Relaxed surfaces of Ni12Ga7GeAs4 (Pm)

Miller indices refer to the conventional cell with roughly a = 5.4 Å, b = 10.0 Å, c = 5.9 Å, beta = 90.0°. A slab's termination, or an adsorbate's site, needn't be the most stable one. Unless it was free, the lattice is the bulk crystal's, which may come from another functional.

A (001) slab (8 As, 14 Ga, 2 Ge and 24 Ni atoms), relaxed in r2SCAN with the first 19 atoms held:
48
Lattice="5.4201 0 0 0 10.0293 0 0 0 24.8208" pbc="T T F"
Ni 1.436 5.015 10.534
Ni 1.458 1.679 10.631
Ni 1.458 8.35 10.631
Ni 4.032 5.015 11.25
Ni 4.046 1.742 11.32
Ni 4.046 8.287 11.32
Ga 0.243 0 11.875
Ga 0.306 3.415 11.961
Ga 0.306 6.615 11.961
As 2.335 1.676 12.859
Ga 2.348 5.015 12.907
As 2.335 8.353 12.859
Ni 3.96 0 13.514
Ni 3.976 3.278 13.56
Ni 3.976 6.752 13.56
Ni 1.41 0 14.227
Ni 1.358 3.248 14.265
Ni 1.358 6.781 14.265
Ga 5.174 5.015 14.729
As 2.412 1.622 6.86
As 2.412 8.407 6.86
Ga 2.512 5.015 7.452
Ni 3.88 0 7.718
Ni 3.936 3.112 7.823
Ni 3.936 6.917 7.823
Ni 1.456 0 8.293
Ni 1.393 3.093 8.356
Ni 1.393 6.936 8.356
Ga 5.304 5.015 8.549
Ga 5.151 1.524 9.049
Ga 5.151 8.505 9.049
Ge 3.06 0 9.979
As 3.043 3.344 9.959
As 3.043 6.685 9.959
Ga 5.149 1.595 14.831
Ga 5.149 8.434 14.831
Ge 3.139 0 15.835
As 2.999 3.292 15.904
As 2.999 6.737 15.904
Ni 1.482 5.015 16.332
Ni 1.471 1.493 16.467
Ni 1.471 8.536 16.467
Ni 4.18 5.015 16.947
Ni 4.13 1.701 17.08
Ni 4.13 8.329 17.08
Ga 0.364 3.319 17.424
Ga 0.364 6.71 17.424
Ga 0.186 0 17.687

A (001) slab (8 As, 14 Ga, 2 Ge and 24 Ni atoms), relaxed in r2SCAN with the first 18 atoms held:
48
Lattice="5.4201 0 0 0 10.0293 0 0 0 24.8423" pbc="T T F"
Ni 3.963 0 10.586
Ni 3.979 3.278 10.633
Ni 3.979 6.752 10.633
Ni 1.413 0 11.3
Ni 1.361 3.248 11.337
Ni 1.361 6.781 11.337
Ga 5.177 5.015 11.802
Ga 5.125 1.602 11.983
Ga 5.125 8.427 11.983
Ge 3.092 0 12.916
As 3.07 3.356 12.859
As 3.07 6.674 12.859
Ni 1.436 5.015 13.476
Ni 1.458 1.679 13.574
Ni 1.458 8.35 13.574
Ni 4.032 5.015 14.192
Ni 4.046 1.742 14.262
Ni 4.046 8.287 14.262
As 3.022 3.397 6.881
As 3.022 6.633 6.881
Ge 2.929 0 7.283
Ni 1.536 5.015 7.703
Ni 1.51 1.853 7.819
Ni 1.51 8.177 7.819
Ni 3.992 5.015 8.273
Ni 4.012 1.858 8.364
Ni 4.012 8.171 8.364
Ga 0.147 0 8.639
Ga 0.278 3.47 9.036
Ga 0.278 6.559 9.036
As 2.355 1.672 9.958
Ga 2.383 5.015 10
As 2.355 8.357 9.958
Ga 0.215 0 14.694
Ga 0.285 3.407 14.808
Ga 0.285 6.622 14.808
As 2.381 1.717 15.888
Ga 2.294 5.015 15.858
As 2.381 8.312 15.888
Ni 3.911 0 16.322
Ni 3.941 3.402 16.422
Ni 3.941 6.627 16.422
Ni 1.222 0 16.933
Ni 1.234 3.262 17.079
Ni 1.234 6.767 17.079
Ga 5.026 1.65 17.49
Ga 5.191 5.015 17.493
Ga 5.026 8.379 17.49

A (10-1) slab (12 As, 21 Ga, 3 Ge and 36 Ni atoms), relaxed in r2SCAN with the first 24 atoms held:
72
Lattice="7.9873 0 0 0 10.0293 0 0 0 25.3633" pbc="T T F"
Ga 5.622 0 10.986
Ga 5.729 3.415 10.973
Ga 5.729 6.615 10.973
Ga 7.809 5.015 11.832
As 7.765 1.676 11.855
As 7.765 8.353 11.855
Ga 3.175 1.602 12.512
Ga 3.175 8.427 12.512
Ni 1.361 0 12.605
Ni 1.405 3.278 12.586
Ni 1.405 6.752 12.586
Ni 5.533 1.679 12.721
Ga 3.078 5.015 12.673
Ni 5.533 8.35 12.721
Ni 5.446 5.015 12.771
Ni 3.831 0 14.23
Ni 7.794 1.742 14.156
Ni 3.824 3.248 14.167
Ni 7.733 5.015 14.194
Ni 3.824 6.781 14.167
Ni 7.794 8.287 14.156
Ge 6.158 0 14.368
As 6.101 3.356 14.39
As 6.101 6.674 14.39
Ga 2.199 0 6.658
Ga 1.013 3.257 7.529
Ga 1.013 6.772 7.529
As 4.163 1.733 7.834
As 4.163 8.297 7.834
Ga 4.154 5.015 8.003
Ga 7.392 1.446 8.455
Ga 7.392 8.584 8.455
Ni 5.508 0 8.633
Ni 5.73 3.211 8.637
Ni 5.73 6.818 8.637
Ni 1.88 1.412 8.717
Ga 7.273 5.015 8.709
Ni 1.88 8.618 8.717
Ni 1.805 5.015 8.833
Ni 0.131 3.204 10.128
Ni 0.131 6.825 10.128
Ni 0.187 0 10.241
Ni 4.125 1.748 10.181
Ni 4.125 8.281 10.181
Ni 4.008 5.015 10.343
As 2.408 3.299 10.383
As 2.408 6.73 10.383
Ge 2.541 0 10.467
Ga 1.469 0 14.896
Ga 1.485 3.513 14.919
Ga 1.485 6.517 14.919
As 3.425 1.633 15.809
Ga 3.614 5.015 15.76
As 3.425 8.396 15.809
Ni 7.678 0 16.287
Ni 7.437 3.678 16.251
Ni 7.437 6.352 16.251
Ni 5.072 0 16.601
Ni 1.183 2.031 16.783
Ni 4.854 3.143 16.752
Ni 4.854 6.886 16.752
Ni 1.183 7.998 16.783
Ni 1.437 5.015 16.987
Ga 6.623 1.745 17.258
Ga 6.623 8.284 17.258
Ga 6.095 5.015 17.593
Ge 1.482 0 17.956
Ni 3.404 1.295 18.016
Ni 3.404 8.734 18.016
Ni 3.792 5.015 18.073
As 2.392 3.295 18.393
As 2.392 6.735 18.393

A (010) slab (8 As, 14 Ga, 2 Ge and 24 Ni atoms), relaxed in r2SCAN with the first 24 atoms held:
48
Lattice="5.4201 0 0 -0.0029 5.8694 0 0 0 32.5331" pbc="T T F"
Ni 3.976 4.109 12.01
Ni 1.358 4.814 11.98
As 3.07 0.467 12.088
Ga 0.306 2.511 12.147
Ni 1.436 1.084 13.747
Ni 4.032 1.799 13.747
Ga 2.348 3.457 13.747
Ga 5.174 5.279 13.747
Ga 0.306 2.511 15.347
As 3.07 0.467 15.406
Ni 3.976 4.109 15.484
Ni 1.358 4.814 15.514
Ni 4.046 1.87 17.019
Ni 1.458 1.181 17.083
As 2.335 3.409 17.086
Ga 5.122 5.46 17.159
Ge 3.092 0.523 18.762
Ga 0.243 2.424 18.762
Ni 3.96 4.063 18.762
Ni 1.41 4.777 18.762
Ni 1.458 1.181 20.441
As 2.335 3.409 20.438
Ga 5.122 5.46 20.364
Ni 4.046 1.87 20.504
As 2.36 3.415 6.932
Ni 1.484 1.294 7.248
Ni 4.051 1.913 7.26
Ga 5.115 5.652 7.292
Ge 3.032 0.502 8.744
Ni 3.937 4.097 8.697
Ni 1.396 4.736 8.681
Ga 0.286 2.546 8.786
Ga 5.119 5.45 10.334
As 2.347 3.413 10.395
Ni 1.447 1.173 10.453
Ni 4.051 1.858 10.464
Ni 3.991 4.104 21.999
Ni 1.352 4.8 22.017
As 3.051 0.482 22.145
Ga 0.298 2.485 22.187
Ga 5.131 5.395 23.718
Ni 1.46 1.114 23.835
Ga 2.4 3.435 23.762
Ni 4.035 1.735 23.874
Ga 0.315 2.71 25.208
Ni 3.936 4.231 25.33
Ni 1.334 4.835 25.314
As 3.028 0.463 25.587

A (101) slab (12 As, 21 Ga, 3 Ge and 36 Ni atoms), relaxed in r2SCAN with the first 30 atoms held:
72
Lattice="7.9911 0 0 0 10.0293 0 0 0 25.147" pbc="T T F"
As 6.251 3.356 10.141
As 6.251 6.674 10.141
Ge 6.277 0 10.195
Ga 4.044 5.015 10.971
Ga 4.212 1.602 11.055
Ga 4.212 8.427 11.055
As 0.919 1.676 11.598
Ga 0.945 5.015 11.64
As 0.919 8.353 11.598
Ni 2.552 0 11.846
Ni 6.619 1.742 11.809
Ni 2.615 3.248 11.833
Ni 6.577 5.015 11.752
Ni 2.615 6.781 11.833
Ni 6.619 8.287 11.809
Ni 0.297 0 13.235
Ni 0.32 3.278 13.278
Ni 4.134 5.015 13.34
Ni 0.32 6.752 13.278
Ga 5.929 0 13.374
Ni 4.191 1.679 13.422
Ni 4.191 8.35 13.422
Ga 5.95 3.415 13.479
Ga 5.95 6.615 13.479
As 2.573 3.356 14.122
As 2.573 6.674 14.122
Ge 2.599 0 14.176
Ga 0.534 1.602 15.036
Ga 0.366 5.015 14.952
Ga 0.534 8.427 15.036
Ga 0.159 1.405 7.123
Ga 0.067 5.015 7.137
Ga 0.159 8.624 7.123
As 4.575 1.675 7.494
As 4.575 8.355 7.494
Ga 4.835 5.015 7.755
Ni 6.241 0 7.88
Ni 6.381 3.111 7.879
Ni 6.381 6.918 7.879
Ni 2.344 1.733 7.962
Ni 2.416 5.015 8.021
Ni 2.344 8.296 7.962
Ni 4.043 0 9.212
Ni 4.042 3.22 9.246
Ni 4.042 6.81 9.246
Ga 1.674 0 9.415
Ni 7.814 5.015 9.438
Ni 7.883 1.674 9.468
Ga 1.656 3.385 9.494
Ga 1.656 6.644 9.494
Ni 7.883 8.355 9.468
As 5.218 1.684 15.602
Ga 5.3 5.015 15.62
As 5.218 8.345 15.602
Ni 6.861 0 15.727
Ni 2.918 1.734 15.826
Ni 6.939 3.229 15.756
Ni 2.921 5.015 15.772
Ni 6.939 6.8 15.756
Ni 2.918 8.296 15.826
Ni 4.555 0 17.023
Ni 4.589 3.323 17.101
Ni 4.589 6.706 17.101
Ga 2.13 0 17.328
Ni 0.254 5.015 17.312
Ni 0.351 1.638 17.378
Ga 2.083 3.404 17.365
Ga 2.083 6.626 17.365
Ni 0.351 8.392 17.378
Ge 6.712 0 18.091
As 6.792 3.317 18.07
As 6.792 6.712 18.07

A (011) slab (12 As, 21 Ga, 3 Ge and 36 Ni atoms), relaxed in r2SCAN with the first 24 atoms held:
72
Lattice="5.4201 0 0 -0.0029 11.6206 0 0 0 28.2235" pbc="T T F"
Ni 1.436 4.875 12.056
Ni 3.96 10.708 12.094
As 3.07 3.132 12.361
As 2.335 8.931 12.376
Ga 5.125 1.176 12.49
Ga 0.306 6.977 12.479
Ni 4.032 5.237 12.673
Ni 1.41 11.069 12.71
Ni 1.458 2.046 13.825
Ni 3.976 7.903 13.79
Ge 3.092 0.264 14.105
Ga 0.306 4.215 14.096
Ga 2.348 6.074 14.104
Ga 5.122 10.031 14.109
Ni 4.046 2.448 14.387
Ni 1.358 8.284 14.383
Ni 3.976 4.904 15.545
Ni 1.455 10.768 15.521
Ga 0.243 1.224 15.746
As 2.335 3.169 15.749
Ga 5.174 6.994 15.677
As 3.067 8.96 15.751
Ni 4.043 11.061 16.147
Ni 1.358 5.235 16.168
As 2.333 5.761 7.067
As 3.01 0.357 7.235
Ni 1.344 1.9 7.27
Ga 0.341 4.054 7.408
Ni 3.928 7.464 7.352
Ga 5.231 9.489 7.598
Ni 4.164 2.246 7.776
Ni 1.391 7.752 7.801
Ni 3.951 4.963 8.619
Ni 1.49 10.74 8.673
Ge 2.992 8.917 8.929
Ga 2.397 3.14 9.024
Ga 0.314 1.16 9.166
Ga 5.123 6.966 9.236
Ni 4.023 11.089 9.195
Ni 1.41 5.351 9.281
Ni 3.965 1.945 10.497
Ga 5.19 4.044 10.54
Ni 1.477 7.813 10.503
Ga 0.256 9.927 10.646
As 2.37 0.183 10.671
As 3.074 6.007 10.695
Ni 4.047 8.151 11.049
Ni 1.365 2.276 11.091
Ni 1.446 7.819 17.125
Ni 3.953 2.033 17.17
As 3.097 6.08 17.449
As 2.308 0.263 17.454
Ga 0.317 9.933 17.539
Ga 5.111 4.128 17.565
Ni 1.39 2.413 17.737
Ni 4.044 8.208 17.715
Ni 1.503 4.992 18.849
Ni 3.923 10.844 18.823
Ga 5.171 1.223 19.11
Ga 0.253 7.003 19.073
Ge 3.043 3.148 19.22
Ga 2.365 8.95 19.239
Ni 4.026 5.267 19.51
Ni 1.381 11.124 19.488
Ni 1.545 1.887 20.474
Ni 3.894 7.637 20.485
Ga 5.111 9.695 20.512
Ga 0.349 3.956 20.659
As 3.069 0.171 20.959
Ni 4.154 2.209 20.971
As 2.348 5.95 20.999
Ni 1.211 7.93 20.983

A (12-1) slab (16 As, 28 Ga, 4 Ge and 48 Ni atoms), relaxed in r2SCAN with the first 37 atoms held:
96
Lattice="7.9873 0 0 0.6351 12.8079 0 0 0 26.586" pbc="T T F"
Ga 3.81 11.548 11.032
Ni 5.717 5.203 11.174
Ni 6.168 11.477 11.244
Ni 4.057 2.843 11.353
Ni 4.467 9.224 11.381
Ge 6.793 9.138 11.489
As 4.089 6.912 11.598
Ga 1.946 8.765 11.959
Ni 1.405 0.006 12.132
Ga 7.486 6.561 12.158
Ni 1.857 6.371 12.274
Ni 8.135 4.243 12.43
Ni 8.429 10.635 12.407
As 2.425 4.02 12.538
Ga 7.809 1.835 12.622
Ga 5.729 3.622 12.944
Ni 5.672 7.758 13.228
Ga 3.078 1.312 13.281
Ni 5.446 1.25 13.358
Ni 4.118 5.429 13.358
Ni 4.459 11.807 13.351
As 6.736 11.752 13.594
As 4.089 9.537 13.683
Ga 2.053 11.447 14.073
Ga 7.486 9.07 14.151
Ni 1.405 2.726 14.293
Ni 1.857 9 14.363
Ni 7.733 0.366 14.471
Ni 8.143 6.747 14.5
Ge 2.482 6.661 14.608
As 7.765 4.435 14.717
Ga 5.622 6.288 15.078
Ga 3.175 4.084 15.277
Ni 5.717 10.336 15.251
Ni 5.533 3.894 15.393
Ni 3.824 1.766 15.549
Ni 4.118 8.158 15.526
As 6.819 3.773 7.116
As 4.029 1.541 7.23
Ni 4.388 3.8 7.205
Ga 3.351 5.98 7.307
Ni 5.829 0.14 7.424
Ni 5.776 5.727 7.547
Ga 7.752 1.358 7.768
Ga 2.02 3.46 7.813
Ni 1.991 1.039 8.201
Ni 2.179 7.809 8.345
As 8.426 9.373 8.299
Ge 3.106 11.532 8.301
Ni 0.738 11.769 8.328
Ni 0.312 5.089 8.39
Ni 5.787 2.345 8.847
Ga 6.228 11.106 8.772
Ga 4.023 9.188 8.882
Ni 6.307 8.792 9.229
Ni 4.148 0.257 9.282
Ni 4.437 6.823 9.348
As 6.76 6.5 9.413
Ga 4.249 4.276 9.485
Ga 2.014 6.057 9.864
Ni 2.01 10.129 10.008
Ni 0.17 1.423 10.22
Ga 7.326 3.688 10.162
Ni 1.762 3.699 10.252
Ni 0.46 7.92 10.253
As 2.464 1.398 10.468
As 8.424 11.962 10.562
Ga 5.738 1.108 10.913
As 6.14 1.618 15.639
Ga 4.141 12.168 15.794
Ga 1.434 1.144 16.012
Ni 1.413 5.328 16.335
Ga 7.422 11.678 16.292
Ni 8.047 9.349 16.42
Ni 1.769 11.554 16.485
Ni 7.78 3.077 16.587
As 2.379 9.233 16.739
As 7.614 7.066 16.782
Ni 5.197 0.34 17.35
Ga 5.657 8.916 17.265
Ni 5.484 6.393 17.389
Ni 3.815 4.253 17.529
Ga 3.168 6.562 17.495
Ni 3.92 10.671 17.612
Ge 6.028 4.148 17.924
As 3.528 1.965 17.97
Ga 1.559 3.674 18.121
Ni 1.247 7.799 18.138
Ni 7.901 5.381 18.243
Ni 1.284 1.213 18.336
Ga 6.95 1.671 18.405
Ni 8.024 12.2 18.546
Ga 5.921 11.144 18.747
Ga 8.22 9.815 18.889
As 2.208 11.75 18.912
Ni 4.153 12.755 18.995

A (11-1) slab (12 As, 21 Ga, 3 Ge and 36 Ni atoms), relaxed in r2SCAN with the first 28 atoms held:
72
Lattice="7.9873 0 0 -3.6761 10.7913 0 0 0 25.3677" pbc="T T F"
Ga -0.599 4.579 10.692
Ni 1.77 4.542 10.783
Ni 4.118 0.99 10.862
Ga 1.946 9.862 10.974
As 4.089 7.983 11.164
Ni 5.717 6.225 11.252
Ni 0.148 2.385 11.428
As 2.425 2.403 11.675
Ga -0.501 7.809 11.802
Ni 1.857 7.661 11.968
Ni 4.057 4.017 12.105
Ga 5.729 2.249 12.223
As 7.765 0.308 12.401
Ni -2.315 9.264 12.48
Ni 0.148 5.669 12.732
As 2.425 5.487 12.9
Ga -0.501 10.788 12.984
Ni 1.857 10.782 13.207
Ni 4.118 7.073 13.278
Ga 5.729 5.223 13.404
Ga -0.178 3.419 13.612
Ni 1.405 1.526 13.671
Ni 0.155 8.665 13.99
Ge 2.482 8.614 14.118
Ga 3.078 3.109 14.393
Ni 5.446 3.072 14.485
Ni 4.118 10.311 14.564
Ga -2.365 8.392 14.676
Ga 2.865 5.71 7.477
As 0.393 9.473 7.453
As -1.008 3.502 7.644
Ni 2.088 7.955 7.815
Ni 4.205 3.726 7.895
Ga 3.898 9.373 8.114
Ni 0.428 5.495 8.441
Ni -1.75 9.339 8.417
Ga 1.72 3.488 8.516
As 4.076 1.56 8.581
Ni 5.991 5.1 8.844
Ni 1.961 10.603 8.759
As -1.26 7.161 8.93
Ni 4.385 7.156 8.972
Ga -0.427 1.419 9.105
Ni 1.924 1.341 9.55
Ni 0.422 8.565 9.637
Ga 1.976 6.731 9.805
Ni 5.743 2.809 9.852
Ga 4.007 4.845 9.957
Ni 4.478 10.189 10.302
Ge -1.172 10.073 10.52
Ni 1.364 4.729 14.922
As -0.22 6.506 14.897
Ni 3.737 0.844 15.103
Ga 3.163 6.33 15.324
As 6.118 0.965 15.403
Ni 5.508 6.12 15.635
Ni -0.361 2.685 15.832
Ga 1.344 0.796 16.022
Ni 1.501 7.896 16.115
As -0.296 9.478 16.268
Ni 3.657 4.44 16.638
As 5.91 4.006 16.69
Ni -0.321 5.463 16.95
Ni -2.456 9.107 16.87
Ga 3.233 9.434 16.919
Ga 1.477 3.494 17.002
Ni 4.977 0.003 17.119
Ga 3.793 2.123 17.152
Ni 3.816 7.19 17.372
Ga 1.822 6.049 17.777
Ge -2.004 6.94 17.91
Ni 0.025 7.841 17.921

A (111) slab (12 As, 21 Ga, 3 Ge and 36 Ni atoms), relaxed in r2SCAN with the first 28 atoms held:
72
Lattice="7.9911 0 0 3.6781 10.7905 0 0 0 26.0597" pbc="T T F"
Ni 3.998 2.409 10.856
Ga 1.637 2.462 11.094
As 4.597 7.746 11.167
Ni 10.297 7.607 11.339
Ni 7.813 4 11.555
As 6.251 2.17 11.669
Ga 4.212 0.203 11.873
Ni 6.23 9.213 12.017
Ni 3.998 5.638 12.138
Ga 9.628 5.436 12.274
As 0.919 0.072 12.404
Ni 6.619 0.055 12.625
As 6.251 5.254 12.893
Ni 7.869 7.071 12.862
Ga 4.044 3.406 13.053
Ni 2.615 1.445 13.203
Ni 3.975 8.7 13.308
Ga 9.607 8.649 13.436
Ga 8.937 3.159 13.675
Ni 6.577 3.118 13.779
Ni 7.869 10.191 14.101
Ge 6.277 8.353 14.182
Ga 4.212 6.546 14.39
Ni 2.615 4.73 14.507
Ni 0.32 0.94 14.557
Ga 5.95 0.993 14.794
As 8.91 6.278 14.867
Ni 6.619 6.138 15.039
As 7.706 9.278 7.116
Ga 3.743 10.256 7.549
Ni 5.677 8.993 7.84
Ni 9.624 8.983 8.135
Ga 8.112 2.24 8.366
Ni 6.238 0.585 8.486
Ni 7.692 7.323 8.495
As 4.359 1.829 8.561
Ga 5.379 6.838 8.615
Ni 2.21 1.467 9.045
As 9.907 6.756 9.079
Ni 3.637 8.447 9.233
Ga 7.799 4.844 9.273
Ni 7.716 10.299 9.447
Ni 6.192 2.937 9.529
Ga 4.52 4.638 9.913
Ga 5.387 10.109 9.873
Ni 2.172 4.653 10.112
Ni 7.888 0.896 10.427
Ge 9.969 9.888 10.366
Ga 7.903 8.069 10.699
Ni 6.302 6.118 10.764
Ni 4.116 2.611 15.328
As 2.556 0.71 15.371
Ni 10.584 7.778 15.614
Ga 4.245 9.551 15.572
Ni 8.345 4.196 15.77
Ga 5.973 4.024 16.095
As 8.955 9.41 16.056
Ni 6.659 9.347 16.288
Ni 4.08 5.706 16.585
As 2.55 3.867 16.734
Ni 6.933 0.042 16.837
Ni 8.29 7.326 16.827
Ga 8.264 2.092 16.861
Ga 5.892 7.17 17.108
Ni 2.771 1.572 17.444
Ga 5.188 1.704 17.368
Ni 4.141 8.678 17.744
Ge 2.44 6.965 17.836
Ni 8.416 10.289 18.099
Ga 6.13 10.101 18.488
Ni 0.541 0.485 18.574
As 10.506 9.803 18.967

A (021) slab (12 As, 21 Ga, 3 Ge and 36 Ni atoms), relaxed in r2SCAN with the first 30 atoms held:
72
Lattice="5.4201 0 0 -0.0057 15.4398 0 0 0 26.0304" pbc="T T F"
Ga 5.122 9.625 10.803
As 2.332 14.658 10.791
Ni 4.032 4.625 11.019
Ni 3.976 7.51 11.199
As 3.07 2.535 11.415
Ga 0.24 12.82 11.425
Ni 1.358 8.065 11.634
Ni 1.455 10.785 11.894
Ga 2.348 5.886 12.096
Ga 5.125 0.729 12.179
Ni 4.043 11.267 12.39
Ni 3.958 14.067 12.49
Ga 0.306 4.127 12.698
As 3.067 9.153 12.705
Ni 1.407 14.609 12.953
Ni 1.458 1.989 13.154
Ga 5.174 7.271 13.28
As 2.332 12.48 13.339
Ni 4.046 2.553 13.553
Ni 3.976 5.253 13.841
Ge 3.092 0.398 14.003
Ga 0.303 10.668 14.078
Ni 1.358 5.77 14.321
Ni 1.433 8.544 14.367
As 2.335 3.681 14.603
Ga 5.119 14.087 14.615
Ni 4.029 9.088 14.832
Ni 3.973 11.973 15.012
Ga 0.243 1.843 15.238
As 3.067 6.997 15.228
Ga 5.186 4.756 7.362
Ni 3.938 2.775 7.774
Ga 0.277 8.281 7.905
Ni 1.367 3.233 8.075
Ga 2.338 1.047 8.18
Ni 1.372 6.205 8.232
Ni 4.115 6.673 8.562
Ga 5.108 11.696 8.557
As 2.975 4.638 8.792
Ni 3.998 9.58 8.769
Ga 0.279 15.096 8.838
Ni 1.345 10.109 9.11
As 2.421 8.017 9.408
Ni 1.407 12.979 9.408
Ga 5.157 2.787 9.712
Ni 4.08 13.544 9.733
Ni 3.96 0.735 10.027
Ge 3.012 11.413 10.068
Ga 0.301 6.199 10.362
Ni 1.383 1.317 10.517
Ni 1.469 4.093 10.605
Ni 1.336 12.508 15.429
Ni 1.467 15.267 15.62
Ga 2.354 10.33 15.939
Ga 5.111 5.146 16.074
Ni 4.009 0.328 16.213
Ni 3.891 3.034 16.303
As 3.04 13.645 16.51
Ga 0.301 8.513 16.62
Ni 1.389 3.583 16.676
Ni 1.484 6.406 16.949
Ga 5.169 11.519 17.07
As 2.258 1.468 17.265
Ni 3.972 7.005 17.311
Ge 3.082 4.82 17.694
Ni 3.884 9.612 17.704
Ga 0.39 14.904 17.718
Ni 1.534 12.762 18.031
Ni 1.416 10.178 18.105
Ni 4.204 13.282 18.392
As 2.25 8.055 18.483
As 3.1 11.421 19.097

A (120) slab (12 As, 21 Ga, 3 Ge and 36 Ni atoms), relaxed in r2SCAN with the first 28 atoms held:
72
Lattice="5.8694 0 0 0.0053 14.7681 0 0 0 24.902" pbc="T T F"
Ge 0.524 1.709 10.55
Ni 1.183 4.048 10.673
Ni 4.819 11.564 10.671
Ga 5.465 13.897 10.754
Ni 4.064 1.07 11.141
Ga 2.514 6.072 11.165
Ni 1.803 8.402 11.189
As 3.411 3.401 11.268
Ni 4.816 5.186 11.758
As 0.471 10.236 11.753
Ni 1.186 12.557 11.889
Ga 5.282 7.562 11.966
Ga 2.429 14.589 12.297
Ni 4.113 9.622 12.427
Ni 1.87 2.191 12.477
As 3.413 11.914 12.488
As 0.468 4.004 12.998
Ga 5.46 1.305 13.107
Ni 1.086 6.33 13.107
Ni 4.781 13.731 13.09
Ga 2.514 8.245 13.514
Ni 4.11 3.284 13.558
Ni 1.873 10.615 13.6
Ga 3.458 5.659 13.727
Ge 0.527 12.498 14.231
Ni 1.18 0.07 14.354
Ni 4.816 7.585 14.352
Ga 5.463 9.918 14.435
Ga 0.003 3.48 7.246
Ni 4.895 1.272 7.352
As 3.762 7.117 7.367
Ga 3.015 10.73 7.531
Ni 4.147 4.961 7.693
As 0.335 14.297 7.831
Ni 1.741 12.586 7.854
Ni 4.827 9.206 8.171
Ga 5.401 11.648 8.219
Ni 1.167 1.74 8.324
Ni 2.397 8.601 8.272
Ga 2.358 3.782 8.511
Ni 2.046 6.131 8.8
Ni 4.106 13.67 8.766
As 3.305 1.096 8.854
As 0.508 7.912 9.258
Ni 4.724 2.948 9.403
Ga 5.618 5.338 9.408
Ni 1.081 10.347 9.435
Ni 4.166 7.225 9.848
Ni 1.78 14.513 9.899
Ga 2.586 12.247 9.951
Ga 3.517 9.62 10.119
Ga 2.561 2.072 14.78
Ni 1.786 4.408 14.818
As 3.421 14.174 14.87
Ni 4.121 11.871 14.958
As 0.295 6.11 15.446
Ni 4.851 1.165 15.504
Ni 1.186 8.529 15.512
Ga 5.128 3.511 15.87
Ni 3.959 5.577 16.049
Ga 2.453 10.533 16.04
Ni 1.938 12.904 16.08
As 3.385 7.883 16.31
Ni 1.099 2.157 16.593
Ni 4.815 9.614 16.647
Ga 5.855 11.704 16.813
As 0.538 14.675 16.816
Ni 4.311 13.746 16.915
Ni 1.795 6.469 17.046
Ga 2.388 4.094 17.13
Ga 3.056 0.996 17.281
Ge 0.271 8.091 17.71

A (230) slab (20 As, 35 Ga, 5 Ge and 60 Ni atoms), relaxed in r2SCAN with the first 48 atoms held:
120
Lattice="5.8694 0 0 0.0079 25.8214 0 0 0 23.5764" pbc="T T F"
Ga 5.46 1.431 9.934
Ga 3.458 5.829 9.927
As 3.413 14.448 9.92
As 3.416 23.048 9.914
Ga 5.463 10.145 10.021
Ga 5.284 18.666 10.018
Ni 4.11 3.454 10.098
Ni 4.067 12.122 10.127
Ni 4.819 16.284 10.151
Ni 4.115 20.77 10.181
Ni 4.816 7.825 10.271
Ni 4.784 24.932 10.251
Ni 1.8 4.769 11.234
Ni 1.876 21.92 11.2
Ni 1.18 0.386 11.344
Ni 1.183 8.981 11.335
Ni 1.873 13.423 11.29
Ni 1.088 17.608 11.323
Ga 2.427 11.05 11.449
Ga 2.511 2.459 11.543
As 0.468 6.664 11.531
As 0.471 15.291 11.547
Ga 2.516 19.562 11.453
Ge 0.53 23.874 11.556
As 3.411 8.43 12.019
Ga 5.463 12.635 12.039
Ga 3.461 17.033 12.032
As 3.416 25.652 12.025
Ga 5.279 4.049 12.123
Ga 5.465 21.349 12.126
Ni 4.113 14.658 12.203
Ni 4.069 23.326 12.232
Ni 4.814 1.666 12.256
Ni 4.11 6.153 12.286
Ni 4.779 10.315 12.356
Ni 4.819 19.029 12.376
Ni 1.87 7.302 13.306
Ni 1.803 15.973 13.34
Ni 1.083 2.991 13.428
Ni 1.183 11.59 13.45
Ni 1.186 20.186 13.44
Ni 1.876 24.627 13.395
Ga 2.511 4.945 13.558
Ga 2.514 13.663 13.648
As 0.471 17.868 13.637
Ga 2.429 22.254 13.554
As 0.465 0.673 13.652
Ge 0.524 9.257 13.661
As 0.337 10.541 7.033
As 0.296 19.261 7.034
Ge 0.417 1.503 7.25
Ga 2.814 23.227 7.218
Ni 1.709 25.352 7.243
Ni 1.217 12.638 7.345
Ga 2.564 14.639 7.281
Ni 1.153 21.359 7.348
Ni 1.196 3.798 7.351
Ga 2.545 5.814 7.406
Ga 4.85 15.946 7.637
As 3.43 3.107 7.654
As 3.452 11.848 7.71
Ga 3.495 20.597 7.689
Ga 4.808 7.258 7.771
Ga 5.3 24.781 7.794
Ni 4.184 18.341 8.012
Ni 4.034 0.969 8.141
Ni 4.776 4.946 8.061
Ni 4.208 9.709 8.061
Ni 4.808 13.676 8.204
Ni 4.875 22.491 8.24
Ni 0.563 8.741 8.391
Ni 0.586 17.414 8.353
Ni 0.969 6.347 9.14
Ni 1.947 10.715 9.075
Ni 1.906 19.438 9.058
Ni 1.17 23.554 9.133
Ni 1.876 2.159 9.208
Ni 1.087 14.987 9.156
Ga 2.63 8.335 9.256
Ga 2.63 17.098 9.366
Ga 2.439 25.626 9.411
As 0.457 4.029 9.487
Ge 0.54 12.629 9.506
As 0.477 21.252 9.493
Ga 3.436 2.446 14.036
Ga 5.632 6.52 14.146
Ga 5.31 15.298 14.132
As 3.435 19.69 14.06
As 3.41 11.088 14.16
Ga 5.576 23.822 14.23
Ni 3.796 8.693 14.336
Ni 4.029 0.064 14.372
Ni 4.876 4.312 14.541
Ni 4.856 12.909 14.51
Ni 4.116 17.419 14.489
Ni 4.854 21.509 14.504
Ni 3.509 23.544 15.221
Ni 3.638 6.367 15.321
Ni 1.92 18.552 15.311
Ni 1.868 1.351 15.367
Ni 1.81 10.071 15.42
Ni 5.201 10.412 15.405
Ni 1.095 14.283 15.474
Ni 1.336 5.348 15.55
Ni 1.264 22.53 15.55
Ga 1.9 7.761 15.844
Ga 2.372 16.311 15.825
As 0.551 3.187 15.853
As 0.742 12.101 15.922
Ge 0.526 20.374 15.892
Ga 1.817 24.905 15.962
Ni 4.194 2.376 16.212
Ga 5.179 8.167 16.219
Ga 3.365 13.887 16.151
Ni 4.13 19.622 16.214
Ga 5.423 0.346 16.306
Ni 4.822 15.681 16.346
Ga 5.787 17.805 16.392
As 3.312 4.464 16.532
As 3.269 21.723 16.568
